Relaxed crystal structures

Lu3PbC (Pm-3m), relaxed in r2SCAN:
{"group": "Pm-3m", "cell": {"a": 4.752}, "sites": [["Lu", "3c", 0, 0.5, 0.5], ["Pb", "1a", 0, 0, 0], ["C", "1b", 0.5, 0.5, 0.5]]}

Lu3SnB (Pm-3m), relaxed in r2SCAN:
{"group": "Pm-3m", "cell": {"a": 4.855}, "sites": [["Lu", "3c", 0, 0.5, 0.5], ["Sn", "1a", 0, 0, 0], ["B", "1b", 0.5, 0.5, 0.5]]}

Lu3HgC (Pm-3m), relaxed in r2SCAN:
{"group": "Pm-3m", "cell": {"a": 4.736}, "sites": [["Lu", "3c", 0, 0.5, 0.5], ["Hg", "1a", 0, 0, 0], ["C", "1b", 0.5, 0.5, 0.5]]}

Lu3PbB (Pm-3m), relaxed in r2SCAN:
{"group": "Pm-3m", "cell": {"a": 4.882}, "sites": [["Lu", "3c", 0, 0.5, 0.5], ["Pb", "1a", 0, 0, 0], ["B", "1b", 0.5, 0.5, 0.5]]}

Lu4C3 (Pm-3m), relaxed in r2SCAN:
{"group": "Pm-3m", "cell": {"a": 4.872}, "sites": [["Lu", "3c", 0, 0.5, 0.5], ["Lu", "1a", 0, 0, 0], ["C", "3d", 0.5, 0, 0]]}

Lu3BBi (Pm-3m), relaxed in r2SCAN:
{"group": "Pm-3m", "cell": {"a": 4.89}, "sites": [["Lu", "3c", 0, 0.5, 0.5], ["Bi", "1a", 0, 0, 0], ["B", "1b", 0.5, 0.5, 0.5]]}

Lu3AuC (Pm-3m), relaxed in r2SCAN:
{"group": "Pm-3m", "cell": {"a": 4.689}, "sites": [["Lu", "3c", 0, 0.5, 0.5], ["Au", "1a", 0, 0, 0], ["C", "1b", 0.5, 0.5, 0.5]]}

Lu3GeB (Pm-3m), relaxed in r2SCAN:
{"group": "Pm-3m", "cell": {"a": 4.781}, "sites": [["Lu", "3c", 0, 0.5, 0.5], ["Ge", "1a", 0, 0, 0], ["B", "1b", 0.5, 0.5, 0.5]]}

Lu3InB (Pm-3m), relaxed in r2SCAN:
{"group": "Pm-3m", "cell": {"a": 4.888}, "sites": [["Lu", "3c", 0, 0.5, 0.5], ["In", "1a", 0, 0, 0], ["B", "1b", 0.5, 0.5, 0.5]]}
